Relaxed structures from a DFT study of these cases:
- an O vacancy with 2 N in place of 2 O beside it near the interface of amorphous HfO2 on amorphous InGa3Zn2O8
- an O vacancy near the interface of amorphous HfO2 on amorphous InGa3Zn2O8

They can include metastable forms and reference structures, such as a clean host or a free molecule. Learned potentials proposed many of the starting structures, and made any amorphous part.

A periodic cell (Ga30Hf40In10N2O157Zn20), relaxed in r2SCAN:
259
Lattice="11 0 0 0 11 0 0 0 25.96" pbc="T T T"
O 6.312 8.351 0.003
Ga 0.883 4.81 0.221
O 0.634 1.305 0.348
Ga 1.819 9.323 0.539
O 4.514 5.728 0.749
O 4.262 10.991 0.66
O 0.567 8 0.801
O 3.467 8.45 0.907
Zn 4.758 1.888 0.985
O 10.278 5.797 0.959
In 9.692 2.462 1.058
O 7.675 9.946 1.336
Zn 7.268 0.848 1.714
O 1.839 5.504 1.694
O 7.169 5.859 1.712
Zn 7.067 7.958 1.795
In 9.775 9.809 1.803
O 1.033 10.348 1.901
Ga 1.39 1.301 2.09
O 6.198 2.637 2.135
Zn 5.688 4.585 2.079
Ga 4.492 9.784 2.097
O 3.147 2.037 2.175
O 0.575 3.057 2.323
Ga 0.498 6.762 2.273
O 9.029 7.762 2.315
O 9.33 0.866 2.41
Ga 8.871 5.611 2.546
In 3.461 6.792 2.453
O 8.874 3.722 2.558
Zn 2.639 3.849 2.696
O 5.228 8.094 2.87
O 5.742 0.077 2.965
O 1.69 7.858 3.158
O 4.226 4.942 3.384
O 3.324 10.178 3.473
Zn 7.505 2.891 3.632
O 10.562 5.808 3.567
Zn 4.024 1.027 3.716
Ga 1.476 9.674 3.693
Ga 0.147 4.075 3.837
O 10.279 9.655 3.935
O 1.136 0.784 3.993
O 8.127 6.068 4.296
In 10.036 0.829 4.42
O 1.871 4.302 4.54
In 9.035 7.967 4.468
Ga 6.709 10.682 4.462
Ga 5.442 7.911 4.732
O 7.087 8.927 4.694
O 7.955 1.061 4.833
O 3.459 6.978 4.879
O 10.236 2.987 4.996
O 6.569 3.586 5.127
Ga 3.416 5.13 5.126
O 3.623 1.99 5.281
Ga 7.188 5.22 5.596
O 1.603 9.395 5.559
O 5.866 6.476 5.759
O 5.797 0.337 5.924
In 1.819 1.248 5.961
Ga 2.764 8.133 6.115
Zn 4.975 2.979 6.186
O 4.564 8.777 6.344
O 10.755 0.314 6.408
O 9.739 7.917 6.412
Ga 7.379 1.305 6.657
Zn 0.008 9.318 6.66
Ga 10.382 3.497 6.758
O 3.995 4.629 6.795
Ga 4.644 10.497 7.059
O 0.909 2.592 7.302
O 7.916 5.245 7.313
O 10.494 5.226 7.275
O 2.925 0.065 7.409
O 8.971 2.427 7.426
Zn 5.596 7.254 7.467
O 6.249 2.425 7.583
Ga 9.005 6.739 7.625
O 8.184 10.885 7.624
O 2.011 7.617 7.72
Ga 9.85 0.735 7.958
Zn 0.905 6.065 8.076
O 7.355 7.8 8.098
O 0.298 9.852 8.607
O 5.635 10.554 8.605
Ga 4.203 4.764 8.698
Ga 7.252 9.536 8.687
Zn 1.974 2.659 8.813
In 7.644 3.64 8.782
O 4.465 6.775 8.949
Ga 2.066 10.409 8.944
O 3.833 2.958 9.001
Zn 5.319 1.593 9.114
O 10.088 7.079 9.199
O 5.962 4.739 9.436
O 2.294 5.574 9.443
Ga 2.764 7.519 9.512
O 9.86 1.16 9.728
O 3.363 9.31 9.675
O 1.846 0.885 9.937
Ga 10.581 8.82 9.988
O 8.635 9.702 9.996
O 7.152 1.959 10.12
O 8.811 4.25 10.443
In 6.168 6.609 10.357
Ga 8.311 0.593 10.541
O 6.242 8.864 10.45
O 1.39 3.212 10.621
Ga 9.482 5.955 10.668
O 1.256 7.99 10.695
Ga 4.773 10.002 10.754
O 4.751 0.876 10.868
Zn 0.3 1.549 10.944
Ga 1.562 4.961 11.069
O 8.091 7.036 11.081
In 3.059 2.01 11.393
Zn 5.911 2.614 11.642
O 10.928 5.529 11.632
Ga 7.772 8.893 11.621
O 4.255 3.646 11.737
O 10.482 9.474 11.774
O 5.021 6.551 12.033
O 7.766 10.899 12.166
In 8.878 3.23 12.373
O 10.27 1.559 12.543
O 2.306 5.819 12.516
Ga 0.757 8.303 12.536
O 4.594 9.623 12.529
Ga 4.047 5.169 12.786
O 2.188 0.84 12.859
Zn 9.731 10.729 13.013
N 7.01 2.666 13.184
Zn 5.445 8.021 13.242
O 7.404 8.369 13.321
O 1.134 3.587 13.371
O 10.539 7.295 13.499
Zn 3.113 10.216 13.503
O 9.547 4.542 13.756
Hf 0.462 5.437 13.798
O 1.722 8.886 13.951
Hf 7.035 0.728 14.173
Hf 1.081 1.855 14.227
Zn 8.852 7.591 14.345
N 4.616 4.864 14.51
O 8.732 10.651 14.643
O 5.222 1.667 14.922
Hf 6.045 3.575 15.024
O 4.871 7.741 15.053
O 10.373 2.38 15.23
O 0.384 0.037 15.337
O 1.931 5.722 15.305
O 6.061 10.341 15.408
O 3.193 10.432 15.448
O 7.878 1.936 15.581
O 7.435 4.921 15.639
O 2.343 2.329 15.661
O 10.377 5.757 15.681
Hf 9.323 4.047 15.78
Hf 3.945 6.184 15.874
Hf 1.489 9.463 16.03
Hf 9.564 0.774 16.112
O 8.045 7.801 16.091
Hf 4.574 0.489 16.389
Hf 6.205 8.625 16.44
O 0 8.079 16.734
O 2.633 7.645 16.762
Hf 0.841 6.22 16.997
O 5.534 3.806 17.062
O 0.212 3.889 17.12
Hf 2.01 3.019 17.422
O 5.372 6.83 17.367
O 9.894 10.308 17.558
O 6.069 1.028 17.723
O 8.626 4.208 17.704
Hf 6.969 5.384 17.747
Hf 9.158 8.37 17.772
O 4.868 9.617 17.765
O 3.608 1.742 17.932
O 9.539 1.789 17.935
O 2.473 4.99 17.943
O 2.212 10.049 17.879
O 7.39 9.415 18.038
Hf 3.542 8.196 18.524
O 1.081 1.658 18.616
O 8.241 6.715 18.673
Hf 5.388 2.708 18.83
Hf 10.174 3.556 18.897
O 10.865 5.716 18.858
O 1.643 7.575 19.141
Hf 10.143 0.374 19.245
Hf 6.526 10.861 19.323
Hf 2.694 0.404 19.376
O 6.191 4.621 19.442
O 10.118 8.347 19.6
O 3.895 6.524 19.712
O 7.017 1.998 19.86
Hf 1.836 5.651 19.924
O 4.704 0.866 20.045
O 0.915 3.827 20.214
O 3.317 9.468 20.164
O 0.809 10.702 20.213
O 8.441 10.74 20.163
O 8.954 4.439 20.255
O 4.217 3.391 20.399
Hf 9.484 6.418 20.421
O 9.943 2.035 20.498
Hf 0.889 8.731 20.651
O 6.191 9.68 21.016
O 2.405 1.535 21.161
Hf 4.783 5.277 21.151
Hf 7.67 3.236 21.293
O 0.406 6.686 21.319
O 8.101 7.625 21.334
Hf 0.625 2.286 21.539
O 2.699 5.556 21.741
Hf 4.404 8.985 21.92
Hf 8.158 9.563 21.856
Hf 4.26 1.957 21.987
O 6.658 4.859 21.987
O 10.306 9.422 21.996
O 5.331 7.121 22.058
O 2.308 8.371 22.178
O 9.14 5.636 22.448
O 6.259 2.101 22.508
O 4.252 10.918 22.543
O 4.267 3.933 22.879
Hf 7.267 6.62 22.948
O 8.71 2.792 22.976
O 0.498 3.487 23.111
Hf 1.647 6.69 23.097
O 0.45 0.918 23.227
O 7.264 8.645 23.53
O 8.71 10.724 23.525
Hf 10.711 10.134 23.804
Hf 9.654 4.369 23.901
O 3.186 1.69 24.028
O 0.34 8.16 23.98
O 4.294 8.887 24.041
Hf 7.114 2.16 24.406
O 3.138 6.315 24.404
O 0.335 5.755 24.536
O 5.824 5.903 24.489
Hf 3.926 10.836 24.562
O 6.072 0.269 24.687
Hf 1.285 2.172 24.657
O 8.524 6.452 24.719
Hf 4.162 4.44 24.76
O 1.903 10.249 24.928
O 8.07 3.85 25.141
Hf 7.508 9.939 25.168
O 5.438 2.971 25.392
Hf 10.203 7.315 25.408
Hf 4.665 7.406 25.371
O 10.7 3.468 25.517
O 2.352 3.801 25.485
O 9.623 9.379 25.544
Zn 7.222 5.422 25.829
O 8.202 1.216 25.881

A periodic cell (Ga30Hf40In10N2O157Zn20, charge -1, net moment 1 μB), relaxed in r2SCAN:
259
Lattice="11 0 0 0 11 0 0 0 25.96" pbc="T T T"
Ga 0.88 4.809 0.193
O 0.663 1.313 0.355
Ga 1.819 9.335 0.538
O 4.263 10.97 0.649
O 4.524 5.719 0.729
O 0.492 8.073 0.847
O 10.299 5.804 0.933
O 3.451 8.436 0.894
Zn 4.786 1.86 0.989
In 9.746 2.432 1.08
O 7.715 9.935 1.305
Zn 7.311 0.829 1.712
O 1.849 5.497 1.663
O 7.175 5.838 1.709
Zn 7.069 7.954 1.781
In 9.811 9.761 1.798
O 1.085 10.355 1.92
Ga 1.43 1.28 2.107
O 6.232 2.607 2.128
Zn 5.715 4.552 2.079
Ga 4.498 9.766 2.093
O 3.18 2.022 2.179
O 0.607 3.034 2.343
Ga 0.524 6.755 2.263
O 9.006 7.733 2.328
O 9.369 0.827 2.412
O 8.898 3.708 2.546
Ga 8.884 5.6 2.545
In 3.486 6.753 2.455
Zn 2.658 3.832 2.702
O 5.769 0.047 2.95
O 5.235 8.068 2.857
O 1.735 7.834 3.14
O 4.255 4.903 3.382
O 10.592 5.792 3.547
O 3.36 10.156 3.497
Zn 7.542 2.858 3.632
Zn 4.067 1.01 3.724
Ga 1.516 9.639 3.719
Ga 0.177 4.063 3.852
O 10.323 9.606 3.933
O 1.178 0.752 4.019
O 8.176 6.016 4.313
In 10.077 0.788 4.432
O 1.904 4.286 4.548
In 9.04 7.939 4.482
Ga 6.731 10.647 4.452
Ga 5.439 7.87 4.727
O 7.089 8.886 4.694
O 7.993 1.01 4.84
O 3.486 6.913 4.894
O 10.261 2.973 5.004
O 6.604 3.541 5.131
Ga 3.469 5.062 5.164
O 3.669 1.994 5.276
Ga 7.219 5.174 5.6
O 1.625 9.287 5.583
O 5.906 6.437 5.748
O 5.829 0.288 5.929
In 1.879 1.224 5.977
Zn 5.029 2.931 6.221
Ga 2.774 8.023 6.168
O 10.81 0.274 6.417
O 9.711 7.891 6.443
O 4.582 8.701 6.368
Ga 7.427 1.228 6.671
Zn 0.022 9.265 6.668
Ga 10.436 3.454 6.771
O 4.055 4.576 6.86
Ga 4.689 10.427 7.066
O 0.983 2.588 7.305
O 7.913 5.202 7.344
O 2.976 0.017 7.407
O 9.035 2.36 7.431
O 10.529 5.174 7.358
Zn 5.618 7.209 7.452
O 6.31 2.365 7.603
Ga 9.091 6.648 7.65
O 8.243 10.812 7.652
O 2.072 7.45 7.776
Ga 9.913 0.663 7.98
O 7.372 7.68 8.237
Zn 0.936 5.934 8.304
O 0.341 9.809 8.611
O 5.707 10.466 8.593
Ga 7.321 9.468 8.728
Zn 2.007 2.635 8.845
In 7.746 3.583 8.768
Ga 4.245 4.681 8.807
Ga 2.124 10.34 8.936
O 4.57 6.636 8.975
Zn 5.427 1.488 9.145
O 3.892 2.865 9.058
O 10.182 7.043 9.224
Ga 2.826 7.417 9.562
O 3.437 9.205 9.611
O 9.9 1.116 9.747
O 6.031 4.547 9.712
O 2.361 5.516 9.686
O 1.878 0.808 9.943
Ga 10.648 8.825 10.043
O 8.731 9.655 10.043
O 7.219 1.962 10.122
In 6.35 6.611 10.276
O 8.928 4.228 10.438
O 6.337 8.858 10.511
Ga 8.339 0.576 10.559
O 1.431 3.15 10.649
Ga 9.596 5.929 10.68
O 1.312 8.007 10.719
Ga 4.796 9.907 10.747
O 4.793 0.749 10.835
Zn 0.335 1.517 10.951
O 8.221 7.017 11.146
In 3.166 1.901 11.332
Zn 5.986 3.189 11.384
Ga 1.683 4.803 11.413
O 4.079 3.741 11.674
O 0.029 5.592 11.717
Ga 7.885 8.888 11.665
O 10.603 9.49 11.872
O 5.242 6.548 12
O 7.813 10.932 12.194
In 8.801 3.175 12.338
Ga 0.85 8.214 12.549
O 4.485 9.476 12.489
O 10.302 1.594 12.574
Ga 4.207 5.221 12.713
O 2.451 6.079 12.701
O 2.248 0.857 12.886
N 6.837 2.839 13.08
Zn 9.762 10.729 13.098
O 1.184 3.725 13.23
Zn 5.61 8.05 13.223
O 7.518 8.382 13.364
O 10.564 7.35 13.587
Zn 3.157 10.228 13.565
O 9.382 4.482 13.783
Hf 0.153 5.42 13.864
O 1.982 8.547 13.998
Hf 1.061 1.953 14.117
Hf 6.957 0.956 14.155
N 4.436 5.176 14.539
Zn 8.855 7.521 14.47
O 8.613 10.794 14.656
Hf 3.184 6.846 14.769
O 5.155 1.863 14.931
O 4.861 7.977 15.008
O 0.324 0.01 15.105
Hf 5.813 3.841 15.053
O 10.424 2.445 15.237
O 1.607 5.655 15.313
O 5.977 10.525 15.336
O 7.906 2.137 15.511
O 3.06 10.505 15.474
O 2.268 2.386 15.615
O 7.311 5.053 15.659
O 10.117 5.78 15.738
Hf 9.114 3.992 15.864
Hf 9.583 0.825 16.049
O 7.966 7.866 16.128
Hf 1.358 9.54 16.148
Hf 4.505 0.596 16.349
Hf 6.144 8.768 16.413
O 2.584 7.661 16.612
O 10.92 8.06 16.716
O 0.065 3.926 17.141
O 5.475 3.889 17.075
Hf 0.698 6.188 17.053
Hf 1.893 3.037 17.399
O 10.06 10.346 17.45
O 5.45 7.181 17.593
O 5.998 1.13 17.689
Hf 6.819 5.562 17.746
O 4.766 9.758 17.698
O 8.466 4.259 17.761
Hf 9.096 8.443 17.766
O 3.525 1.805 17.932
O 9.45 1.807 17.89
O 2.058 10.082 17.892
O 2.275 4.937 18.021
O 7.415 9.622 17.957
Hf 3.619 8.076 18.391
O 1.005 1.644 18.589
O 8.224 6.798 18.677
Hf 5.333 2.793 18.804
Hf 10.049 3.592 18.918
O 10.764 5.725 18.896
O 1.64 7.531 19.031
Hf 10.163 0.4 19.186
Hf 6.517 10.969 19.296
Hf 2.698 0.408 19.373
O 6.099 4.729 19.437
O 10.119 8.41 19.56
O 3.834 6.478 19.698
O 6.975 2.067 19.831
Hf 1.783 5.634 19.931
O 4.676 0.893 20.026
O 3.317 9.419 20.062
O 8.448 10.786 20.129
O 0.815 3.831 20.239
O 0.798 10.74 20.242
O 8.888 4.492 20.306
O 4.199 3.408 20.417
Hf 9.453 6.467 20.428
O 9.894 2.042 20.455
Hf 0.928 8.735 20.555
O 6.186 9.729 20.952
O 2.391 1.561 21.123
Hf 4.755 5.3 21.147
Hf 7.621 3.253 21.311
O 0.395 6.741 21.289
O 8.066 7.658 21.32
Hf 0.583 2.254 21.51
O 2.666 5.548 21.749
Hf 8.151 9.601 21.816
Hf 4.399 9.009 21.854
Hf 4.236 1.98 21.99
O 6.64 4.884 21.994
O 5.313 7.153 22.018
O 10.297 9.402 21.969
O 2.31 8.393 22.123
O 6.24 2.109 22.509
O 9.132 5.696 22.49
O 4.239 10.927 22.513
O 8.713 2.78 22.943
O 4.258 3.943 22.891
Hf 7.246 6.659 22.954
O 0.483 3.455 23.09
Hf 1.652 6.723 23.079
O 0.448 0.908 23.213
O 7.212 8.693 23.484
O 8.702 10.738 23.489
Hf 10.703 10.122 23.764
Hf 9.674 4.347 23.859
O 3.183 1.684 24.005
O 0.376 8.172 23.988
O 4.284 8.889 24.003
Hf 7.112 2.179 24.41
O 3.119 6.33 24.402
O 0.323 5.753 24.499
O 5.807 5.935 24.467
Hf 3.933 10.829 24.545
Hf 1.287 2.157 24.644
O 6.077 0.283 24.685
Hf 4.16 4.455 24.773
O 8.471 6.592 24.75
O 1.916 10.259 24.924
O 8.043 3.917 25.051
Hf 7.513 9.936 25.142
O 5.435 2.977 25.395
Hf 10.207 7.317 25.39
Hf 4.645 7.43 25.358
O 10.689 3.464 25.505
O 2.343 3.799 25.455
O 9.618 9.387 25.491
Zn 7.219 5.465 25.814
O 8.22 1.259 25.871
O 6.289 8.375 25.955

A periodic cell (Ga30Hf40In10N2O157Zn20, charge +3, net moment 1 μB), relaxed in r2SCAN:
259
Lattice="11 0 0 0 11 0 0 0 25.96" pbc="T T T"
Ga 0.86 4.806 0.192
O 0.616 1.296 0.324
Ga 1.81 9.314 0.533
O 4.491 5.719 0.723
O 0.637 7.912 0.71
O 4.33 10.971 0.663
O 10.234 5.789 0.895
O 3.467 8.456 0.918
Zn 4.765 1.889 0.991
In 9.701 2.429 1.045
O 7.64 9.946 1.335
O 7.199 5.871 1.633
O 1.817 5.48 1.679
Zn 7.256 0.844 1.76
Zn 7.084 7.955 1.789
In 9.743 9.83 1.837
O 0.985 10.319 1.886
Zn 5.722 4.579 2.038
Ga 1.372 1.282 2.085
Ga 4.516 9.772 2.122
O 3.134 2.012 2.156
O 6.192 2.614 2.165
Ga 0.478 6.752 2.243
O 0.554 3.025 2.326
O 9.077 7.786 2.297
O 9.303 0.862 2.459
O 8.832 3.683 2.516
Ga 8.877 5.555 2.502
In 3.44 6.769 2.477
Zn 2.644 3.835 2.664
O 5.239 8.065 2.859
O 5.758 0.052 3.058
O 1.659 7.841 3.157
O 4.264 4.905 3.359
O 3.302 10.166 3.444
O 10.553 5.76 3.522
Zn 4.025 1.015 3.691
Zn 7.53 2.843 3.656
Ga 1.459 9.662 3.693
Ga 0.178 4.045 3.861
O 1.151 0.758 4.009
O 10.306 9.641 3.983
O 8.098 6.048 4.222
In 10.07 0.803 4.485
O 1.914 4.273 4.519
In 9.058 7.928 4.452
Ga 6.726 10.651 4.556
Ga 5.486 7.849 4.713
O 7.107 8.881 4.712
O 3.49 6.918 4.856
O 8.021 0.955 4.978
O 10.211 2.963 4.994
Ga 3.484 5.048 5.126
O 6.657 3.477 5.217
O 3.71 1.907 5.309
Ga 7.212 5.17 5.537
O 1.656 9.412 5.574
O 5.892 6.414 5.753
In 1.914 1.133 5.985
O 5.916 0.255 6.116
Ga 2.806 8.107 6.064
Zn 5.093 2.833 6.222
O 9.754 7.886 6.406
O 4.619 8.696 6.365
O 10.809 0.296 6.529
Zn 0.02 9.3 6.636
Ga 7.528 1.112 6.835
Ga 10.431 3.376 6.77
O 4.101 4.503 6.787
O 1.053 2.613 7.22
O 10.544 5.15 7.191
O 7.976 5.199 7.23
Ga 4.788 10.345 7.214
O 3.078 0.001 7.452
O 9.066 2.282 7.549
Zn 5.706 7.222 7.454
Ga 9.126 6.628 7.582
O 2.051 7.537 7.653
O 6.392 2.261 7.812
O 8.322 10.695 7.84
Zn 0.981 5.933 8.008
Ga 9.957 0.566 8.193
O 7.437 7.612 8.286
In 7.745 3.689 8.689
Ga 4.206 4.675 8.682
O 0.361 9.817 8.66
O 5.788 10.301 8.774
Zn 1.79 2.55 8.901
Ga 7.486 9.361 8.925
Ga 2.172 10.334 8.919
O 4.559 6.713 8.955
O 3.731 2.896 9.101
Zn 5.265 1.638 9.193
O 10.203 6.959 9.16
O 2.393 5.498 9.344
O 6.003 4.618 9.404
Ga 2.838 7.452 9.383
O 3.444 9.215 9.666
O 1.933 0.788 9.955
O 9.915 1.002 9.978
Ga 10.716 8.695 10.03
O 9.238 4.08 10.075
In 6.249 6.509 10.278
O 8.913 9.222 10.254
Ga 9.652 5.816 10.538
O 1.357 7.874 10.611
O 6.399 8.674 10.623
Ga 4.933 9.943 10.647
O 1.264 3.154 10.654
O 4.816 0.805 10.802
Ga 1.942 4.884 11.062
Zn 0.608 0.444 11.286
In 3.226 2.083 11.284
O 8.138 6.527 11.29
Ga 8.688 0.849 11.351
O 0.155 5.393 11.502
O 3.631 4.108 11.572
O 7.52 2.348 11.683
In 10.418 3.245 11.731
Ga 7.906 8.732 11.785
O 0.041 9.636 11.896
O 5.49 6.327 12.28
O 7.748 10.596 12.328
O 10.189 1.254 12.52
Ga 1.185 8.118 12.495
O 4.642 9.576 12.465
O 2.327 6.164 12.56
O 2.218 0.911 12.747
N 6.768 2.182 12.801
Ga 4.038 5.296 12.904
Zn 7.402 5.923 13.088
O 1.162 3.504 13.317
O 10.692 7.33 13.329
Zn 5.434 8.074 13.305
O 9.682 4.401 13.352
O 7.605 7.941 13.43
Zn 3.214 10.319 13.432
Zn 10.21 10.365 13.503
Hf 0.543 5.452 13.695
O 1.956 8.86 13.986
Hf 7.017 0.487 14.152
Hf 1.324 1.824 14.381
N 4.458 4.734 14.598
O 7.404 4.745 14.599
Zn 9.285 7.539 14.671
O 8.722 10.508 14.782
O 5.28 1.53 14.945
Hf 5.912 3.456 15.073
O 4.917 7.586 15.078
O 0.324 10.957 15.136
O 10.51 2.363 15.184
O 1.894 5.76 15.249
O 7.944 2.006 15.291
Hf 9.186 3.949 15.276
O 5.951 10.146 15.311
O 2.986 10.854 15.32
O 10.294 5.732 15.417
O 2.385 2.618 15.762
Hf 3.907 6.097 15.991
Hf 1.585 9.436 15.977
Hf 9.577 0.828 16.067
O 8.115 7.713 16.193
Hf 4.588 0.329 16.457
Hf 6.251 8.494 16.47
O 10.937 8.112 16.553
O 2.625 7.687 16.715
Hf 0.731 6.196 16.867
O 5.738 3.858 17.03
O 0.242 4.009 17.054
O 8.561 4.417 17.174
O 5.459 6.751 17.397
Hf 1.987 3.131 17.577
O 4.853 9.53 17.628
O 10.004 10.428 17.562
O 6.05 1.04 17.716
O 9.423 1.899 17.832
O 2.484 5.148 17.843
Hf 9.173 8.524 17.815
O 2.32 10.129 17.78
O 3.591 1.784 17.943
O 7.418 9.565 17.974
Hf 7.043 5.443 18.067
Hf 3.481 8.247 18.546
O 1.005 1.645 18.562
Hf 10.001 3.711 18.649
O 10.751 5.834 18.747
O 8.132 6.961 18.773
Hf 5.354 2.727 18.858
O 1.575 7.702 19.108
Hf 10.165 0.555 19.222
Hf 2.692 0.453 19.39
Hf 6.612 10.98 19.39
O 5.906 4.717 19.47
O 10.067 8.403 19.628
O 8.498 4.6 19.696
O 3.8 6.59 19.719
O 7.028 2.124 19.842
O 0.908 3.889 19.939
Hf 1.781 5.776 19.887
O 4.739 0.906 20.043
O 3.35 9.557 20.128
O 0.785 10.745 20.153
O 8.508 10.845 20.21
O 9.866 2.311 20.411
O 4.139 3.378 20.406
Hf 9.451 6.409 20.37
Hf 0.82 8.796 20.688
O 6.247 9.686 20.97
O 2.376 1.604 21.127
Hf 4.704 5.26 21.165
Hf 7.812 3.333 21.346
O 0.372 6.727 21.277
Hf 0.623 2.45 21.461
O 8.266 7.569 21.522
O 2.615 5.532 21.695
O 6.656 4.928 21.946
Hf 4.391 9.044 21.914
Hf 8.202 9.575 21.884
Hf 4.268 2.001 22.019
O 9.285 5.047 22.003
O 5.265 7.15 22.032
O 10.333 9.48 22.015
O 2.321 8.384 22.12
O 6.286 2.21 22.457
O 4.264 10.955 22.531
O 4.259 3.98 22.884
Hf 7.078 6.688 22.943
O 8.734 2.692 23.039
O 0.586 3.533 23.067
Hf 1.654 6.705 23.09
O 0.433 0.966 23.156
O 7.171 8.707 23.497
O 8.722 10.708 23.538
Hf 10.741 10.183 23.834
Hf 9.654 4.371 23.866
O 3.204 1.705 24.013
O 0.351 8.185 23.955
O 4.276 8.909 24.035
Hf 7.122 2.166 24.402
O 3.151 6.342 24.368
O 8.637 6.326 24.4
O 0.333 5.759 24.485
O 5.819 5.936 24.491
O 6.066 0.29 24.639
Hf 1.285 2.162 24.622
Hf 3.942 10.856 24.576
Hf 4.146 4.451 24.801
O 1.896 10.282 24.93
O 8.062 3.853 25.119
Hf 7.494 9.97 25.178
O 5.428 2.985 25.399
Hf 10.2 7.326 25.362
Hf 4.636 7.438 25.404
O 10.695 3.446 25.46
O 2.336 3.804 25.467
O 9.613 9.357 25.545
Zn 7.272 5.449 25.756
O 8.184 1.193 25.884
O 6.344 8.32 25.927
